Relaxed structures from a DFT study of interstitial H in amorphous In-Ga-Zn oxide (In:Ga:Zn = 1:1:2)

They can include metastable forms and reference structures, such as a clean host or a free molecule. Learned potentials proposed many of the starting structures, and made any amorphous part.

A periodic cell (Ga18HIn18O90Zn36, charge -1), relaxed in r2SCAN:
163
Lattice="12.7859 0 0 0 12.7859 0 0 0 12.7859" pbc="T T T"
O 11.039 7.593 0.094
O 6.012 6.484 0.224
Ga 12.693 8.441 0.242
Zn 11.037 11.543 0.238
O 4.856 12.131 0.234
In 4.831 10.03 0.349
O 2.75 5.262 0.427
O 12.62 10.31 0.431
In 11.436 2.324 0.498
O 6.889 9.687 0.743
O 6.579 2.642 0.805
Zn 7.422 7.724 0.837
O 9.651 10.338 0.816
In 10.419 5.615 0.928
O 7.882 12.731 0.868
Zn 8.16 3.66 1.085
O 1.736 0.02 1.205
O 11.284 0.346 1.341
In 0.855 5.386 1.253
In 4.214 6.472 1.321
O 2.943 10.415 1.399
Ga 1.19 11.027 1.385
Ga 8.051 11.009 1.421
Zn 6.313 0.858 1.532
O 10.064 3.497 1.593
O 0.793 7.527 1.551
Zn 10.094 8.67 1.625
O 8.976 7.077 1.83
O 0.286 2.651 1.883
Zn 3.747 12.251 1.954
O 11.796 5.601 2.461
O 4.607 4.937 2.734
O 5.302 0.095 2.951
In 1.425 1.23 2.967
O 7.943 4.494 2.985
O 3.264 7.421 3.021
Ga 10.924 0.401 3.105
O 5.016 9.829 3.12
O 0.907 10.449 3.115
O 3.203 2.298 3.181
Zn 12.354 3.806 3.248
O 1.44 4.789 3.25
Zn 12.435 7.252 3.225
O 11.201 8.713 3.19
O 7.822 10.826 3.238
In 2.933 9.496 3.32
Ga 3.15 4.093 3.431
Zn 9.532 3.442 3.509
Zn 6.137 4.035 3.456
Zn 8.123 6.435 3.456
O 9.498 1.417 3.649
H 3.758 7.159 3.827
Ga 12.078 10.122 3.92
O 10.757 11.484 3.877
O 2.757 12.582 3.869
In 6.247 8.313 3.977
O 12.439 0.944 4.077
Zn 5.931 11.303 4.242
Ga 4.328 1.085 4.357
O 5.781 2.344 4.434
O 11.07 3.792 4.607
Ga 9.037 11.006 4.551
O 12.659 6.612 5.125
O 9.145 6.473 5.203
O 3.066 4.595 5.269
Zn 1.344 5.444 5.267
Zn 10.901 5.556 5.333
Ga 9.038 1.276 5.411
O 4.727 7.443 5.413
O 2.816 9.745 5.375
O 6.727 9.78 5.447
O 6.15 4.778 5.48
O 12.564 9.658 5.625
Zn 2.925 11.662 5.624
O 4.903 12.32 5.644
O 8.346 12.392 5.609
Ga 12.282 1.019 5.886
O 3.497 1.65 5.997
O 8.204 2.785 6.003
Ga 6.353 2.989 6.041
O 9.654 10.049 6.027
Zn 4.526 5.658 6.094
Zn 7.469 5.992 6.211
Zn 9.429 8.134 6.272
O 10.556 1.332 6.495
Ga 3.654 8.536 6.451
O 0.657 2.199 6.739
In 0.256 7.974 6.743
O 0.037 12.345 6.814
In 2.716 3.28 6.944
O 2.264 7.435 7.018
In 11.601 10.702 7.104
O 10.807 4.769 7.198
Ga 6.538 9.229 7.171
Zn 8.55 11.36 7.244
Zn 9.049 3.959 7.321
O 7.667 7.732 7.29
O 1.136 4.731 7.379
O 11.011 7.839 7.357
In 4.46 0.49 7.539
O 2.704 11.919 7.632
O 5.79 2.253 7.661
O 4.794 9.134 7.778
O 3.997 4.938 7.889
O 7.447 4.947 7.91
Zn 1.292 0.669 8.026
In 12.283 3.444 7.982
O 7.277 10.449 8.348
O 10.23 11.558 8.389
O 8.008 0.379 8.529
In 10.086 0.883 8.52
O 0.343 9.873 8.486
O 2.932 1.897 8.591
In 2.239 6.037 8.67
In 11.117 6.226 8.704
O 9.263 2.789 8.895
Zn 7.829 6.651 8.936
O 0.26 7.078 8.935
Ga 1.782 11 9.007
O 11.974 1.55 9.058
Zn 5.556 4.902 9.124
In 7.207 2.275 9.184
Zn 4.639 10.19 9.428
O 5.212 12.183 9.399
Ga 7.077 11.91 9.539
O 11.598 4.359 9.801
Ga 12.609 8.688 9.841
O 1.119 12.513 9.847
O 9.473 6.195 9.937
O 6.238 6.478 10.04
O 2.829 9.987 10.065
Ga 3.184 2.721 10.194
O 10.858 9.054 10.224
Zn 10.07 10.83 10.237
O 1.914 4.114 10.275
O 3.283 6.795 10.319
Ga 12.401 0.521 10.548
O 7.32 3.885 10.567
O 4.619 3.839 10.662
In 9.551 3.944 10.695
O 8.234 11.335 10.87
O 6.686 1.145 10.958
O 5.545 9.568 11.044
Zn 0.194 3.881 11.097
Zn 5.182 7.588 11.2
Zn 2.623 8.436 11.237
O 11.114 12.193 11.178
Zn 4.918 0.197 11.311
Zn 9.903 7.727 11.265
Zn 3.238 5.186 11.402
O 0.724 8.357 11.39
O 3.401 1.451 11.49
Zn 7.457 9.685 11.51
Zn 7.328 5.864 11.592
O 8.086 7.893 11.729
O 0.186 1.831 11.76
O 9.836 2.111 11.778
Zn 6.027 3.017 11.82
Zn 8.399 0.828 12.048
Zn 1.839 1.064 12.419
O 8.854 4.987 12.456
O 12.183 4.561 12.695
O 3.893 8.162 12.729

A periodic cell (Ga18HIn18O90Zn36, charge -1), relaxed in HSE06:
163
Lattice="12.7859 0 0 0 12.7859 0 0 0 12.7859" pbc="T T T"
O 11.046 7.605 0.086
O 6.014 6.481 0.235
Ga 12.694 8.457 0.232
Zn 11.034 11.539 0.248
O 4.78 12.07 0.173
In 4.801 10.014 0.265
O 2.755 5.287 0.423
In 11.429 2.313 0.515
O 12.629 10.316 0.457
O 6.85 9.695 0.736
O 6.633 2.661 0.797
Zn 7.417 7.736 0.842
O 9.626 10.344 0.818
In 10.448 5.632 0.913
O 7.848 12.734 0.886
Zn 8.181 3.728 1.095
O 1.742 0.005 1.217
In 0.871 5.431 1.247
O 11.255 0.349 1.349
In 4.224 6.47 1.313
O 2.958 10.391 1.419
Ga 1.211 11.011 1.406
Ga 8.023 11.007 1.419
O 0.792 7.545 1.537
O 10.091 3.524 1.596
Zn 10.095 8.68 1.624
Zn 6.387 0.947 1.652
O 8.985 7.08 1.818
O 0.271 2.605 1.897
Zn 3.784 12.238 1.927
O 11.808 5.623 2.444
O 4.597 4.932 2.728
O 5.3 0.117 2.949
In 1.43 1.209 2.971
O 7.943 4.498 2.994
O 3.304 7.443 3
Ga 10.939 0.404 3.117
O 0.921 10.443 3.133
O 3.186 2.297 3.188
Zn 12.346 3.823 3.206
O 1.444 4.793 3.221
Zn 12.429 7.266 3.219
O 11.212 8.734 3.183
O 5.016 9.846 3.198
O 7.834 10.826 3.239
In 2.955 9.503 3.336
Ga 3.143 4.088 3.421
Zn 9.541 3.443 3.507
Zn 6.134 4.06 3.48
Zn 8.146 6.444 3.45
O 9.511 1.419 3.653
H 3.78 7.171 3.809
Ga 12.089 10.129 3.929
O 10.771 11.489 3.883
O 2.768 12.59 3.88
In 6.242 8.323 3.989
O 12.453 0.931 4.09
Zn 5.936 11.304 4.276
Ga 4.317 1.089 4.361
O 5.778 2.346 4.438
Ga 9.053 11.003 4.543
O 11.083 3.809 4.59
O 12.665 6.614 5.121
Zn 1.335 5.437 5.239
O 9.146 6.467 5.205
O 3.045 4.583 5.262
Ga 9.043 1.268 5.408
Zn 10.904 5.55 5.355
O 4.705 7.437 5.408
O 2.809 9.745 5.381
O 6.146 4.767 5.494
O 6.747 9.768 5.458
O 12.551 9.654 5.638
Zn 2.938 11.66 5.631
O 8.361 12.386 5.602
O 4.904 12.34 5.658
Ga 12.287 1.028 5.895
O 3.509 1.67 6.009
O 8.205 2.769 6.003
Ga 6.359 2.979 6.045
O 9.671 10.046 6.017
Zn 4.513 5.646 6.074
Zn 7.476 5.984 6.21
Zn 9.425 8.133 6.282
Ga 3.641 8.53 6.447
O 10.558 1.323 6.49
In 0.237 7.966 6.736
O 0.651 2.2 6.764
O 0.043 12.353 6.812
In 2.715 3.286 6.951
O 2.24 7.449 7.023
In 11.618 10.722 7.103
O 10.82 4.737 7.216
Ga 6.535 9.211 7.168
Zn 8.565 11.335 7.226
Zn 9.055 3.931 7.332
O 7.664 7.724 7.295
O 11.012 7.784 7.342
O 1.139 4.717 7.399
In 4.462 0.506 7.539
O 2.711 11.927 7.642
O 5.812 2.243 7.67
O 4.79 9.124 7.762
O 3.984 4.94 7.88
O 7.46 4.934 7.898
Zn 1.309 0.671 8.024
In 12.293 3.437 8.011
O 7.275 10.444 8.319
O 10.238 11.563 8.371
O 8.016 0.377 8.549
In 10.079 0.879 8.502
O 0.333 9.88 8.489
O 2.948 1.907 8.59
In 2.23 6.044 8.648
In 11.121 6.202 8.705
O 9.255 2.771 8.912
Zn 7.831 6.623 8.929
O 0.245 7.074 8.937
Ga 1.771 11.006 9.006
O 11.944 1.55 9.071
Zn 5.536 4.897 9.127
In 7.21 2.259 9.2
Zn 4.63 10.2 9.401
O 5.229 12.186 9.383
Ga 7.085 11.883 9.514
O 11.592 4.347 9.814
Ga 12.59 8.687 9.827
O 1.103 12.518 9.834
O 9.483 6.19 9.929
O 6.241 6.46 10.036
O 2.827 9.996 10.05
Ga 3.179 2.717 10.2
O 10.845 9.05 10.204
Zn 10.066 10.837 10.226
O 1.903 4.089 10.292
O 3.259 6.781 10.294
Ga 12.389 0.516 10.547
O 7.332 3.877 10.568
O 4.611 3.837 10.666
In 9.545 3.936 10.697
O 8.219 11.295 10.842
O 6.664 1.172 10.973
O 5.539 9.542 11.003
Zn 0.182 3.864 11.115
Zn 5.178 7.572 11.176
Zn 2.609 8.427 11.201
O 11.124 12.175 11.181
Zn 4.909 0.2 11.299
Zn 9.9 7.729 11.257
Zn 3.212 5.18 11.391
O 0.711 8.389 11.377
O 3.384 1.451 11.491
Zn 7.439 9.669 11.504
Zn 7.342 5.88 11.596
O 8.085 7.887 11.733
O 0.167 1.813 11.772
O 9.824 2.135 11.813
Zn 6.028 3.023 11.819
Zn 8.346 0.907 12.106
Zn 1.829 1.058 12.433
O 8.886 5.006 12.446
O 12.219 4.582 12.715
O 3.89 8.147 12.695

A periodic cell (Ga18In18O90Zn36), relaxed in r2SCAN:
162
Lattice="12.7859 0 0 0 12.7859 0 0 0 12.7859" pbc="T T T"
O 11.046 7.578 0.139
Ga 12.671 8.462 0.237
Zn 10.902 11.594 0.159
In 4.773 9.945 0.299
O 2.445 9.873 0.442
O 12.412 10.297 0.405
O 4.714 12.03 0.368
In 11.501 2.341 0.498
O 2.841 5.244 0.477
O 6.426 6.054 0.634
O 6.831 2.573 0.778
O 6.857 9.599 0.785
O 9.591 10.322 0.767
In 10.559 5.593 0.869
Zn 7.475 7.683 0.882
O 7.832 12.697 0.883
Zn 8.158 3.917 1.105
Ga 1.146 11.031 1.087
O 1.701 12.751 1.176
O 11.277 0.362 1.296
In 0.968 5.315 1.303
In 4.495 6.26 1.337
Ga 7.995 10.967 1.399
O 10.13 3.535 1.585
O 0.858 7.573 1.613
Zn 10.128 8.725 1.632
Zn 6.48 0.957 1.785
O 0.387 2.639 1.888
O 9.028 7.122 1.939
In 2.488 8.833 2.325
Zn 4.047 11.983 2.291
O 11.887 5.576 2.453
O 4.328 10.034 2.485
O 4.7 4.707 2.733
In 1.537 1.142 2.945
O 1.044 10.355 2.869
O 3.824 7.414 2.995
Ga 11.034 0.402 3.074
O 8.031 4.395 3.071
O 5.569 0.091 3.173
O 11.269 8.734 3.185
O 7.93 10.807 3.233
O 3.249 2.258 3.28
Zn 12.464 3.765 3.288
O 1.519 4.803 3.312
Zn 12.341 7.185 3.327
Zn 9.655 3.314 3.467
Ga 3.21 4.055 3.516
Zn 8.678 6.159 3.484
Zn 6.221 3.981 3.576
O 9.553 1.336 3.652
Ga 12.282 10.103 3.839
O 10.953 11.473 3.836
O 2.919 12.543 3.891
O 12.525 0.964 4.06
In 4.945 8.827 4.137
Ga 9.252 10.963 4.423
Ga 4.368 1.088 4.471
O 5.832 2.314 4.568
O 11.139 3.755 4.612
Zn 6.454 11.686 4.603
O 12.665 6.554 5.178
O 3.122 4.581 5.338
O 9.171 6.432 5.279
O 3.235 9.559 5.257
O 6.434 9.748 5.264
Ga 9.044 1.224 5.411
Zn 1.41 5.452 5.361
Zn 10.955 5.468 5.439
O 6.196 4.761 5.515
O 8.314 12.306 5.481
O 12.715 9.646 5.569
Zn 3.156 11.463 5.57
O 5.003 7.448 5.848
O 5.01 12.357 5.786
Ga 12.314 1.005 5.876
O 9.726 10.022 5.938
O 3.499 1.624 6.083
O 8.239 2.718 6.064
Ga 6.397 2.989 6.161
Zn 4.56 5.621 6.173
Zn 7.415 6.04 6.26
Zn 9.428 8.138 6.309
O 10.557 1.166 6.477
Ga 3.623 8.45 6.669
O 0.665 2.175 6.764
In 0.239 7.953 6.769
O 0.114 12.32 6.762
In 2.742 3.264 7.015
O 2.227 7.33 7.003
Ga 6.399 9.139 7.026
In 11.68 10.698 7.035
Zn 8.625 11.283 7.16
O 10.8 4.707 7.252
O 7.676 7.768 7.261
O 11.007 7.804 7.344
Zn 9.023 3.926 7.392
O 1.141 4.695 7.411
In 4.463 0.491 7.641
O 2.76 11.822 7.616
O 5.804 2.283 7.775
O 7.451 4.961 7.933
O 4.766 9.123 7.934
Zn 1.359 0.62 7.975
In 12.3 3.404 8.029
O 4.008 4.9 7.969
O 7.19 10.464 8.065
O 10.255 11.489 8.31
In 10.081 0.819 8.548
O 0.348 9.809 8.454
O 8.016 0.317 8.558
O 2.946 1.881 8.666
In 2.22 5.984 8.733
In 11.121 6.206 8.722
O 9.252 2.733 8.938
Zn 7.826 6.677 8.94
O 0.259 7.043 8.919
Ga 1.773 10.96 8.989
O 11.948 1.536 9.057
Zn 5.627 4.822 9.162
In 7.221 2.172 9.302
Ga 7.087 11.74 9.429
Zn 4.55 10.318 9.455
O 5.257 12.206 9.465
O 11.61 4.354 9.835
O 1.112 12.489 9.788
O 9.467 6.209 9.919
Ga 12.649 8.64 9.856
O 6.242 6.469 10.052
O 2.768 9.936 10.08
O 10.896 8.997 10.233
Zn 10.093 10.766 10.179
Ga 3.229 2.741 10.255
O 1.953 4.145 10.293
O 3.217 6.875 10.332
Ga 12.424 0.512 10.531
O 7.327 3.898 10.595
In 9.554 3.952 10.694
O 8.223 11.089 10.709
O 4.629 3.893 10.753
Zn 5.02 7.688 10.821
O 5.51 9.601 11.005
O 6.644 1.21 11.102
Zn 0.231 3.864 11.092
O 11.087 12.201 11.092
Zn 9.9 7.713 11.277
Zn 3.245 5.276 11.429
O 0.704 8.216 11.416
Zn 4.984 0.187 11.507
O 3.458 1.472 11.549
Zn 2.598 8.568 11.504
Zn 7.41 9.587 11.531
Zn 7.297 5.88 11.634
O 0.228 1.817 11.744
O 9.867 2.17 11.828
O 8.086 7.827 11.776
Zn 6.018 3.057 11.888
Zn 8.296 1.17 12.314
Zn 1.895 1.063 12.447
O 8.958 5.057 12.435
O 12.305 4.577 12.712
O 4.186 7.902 12.69
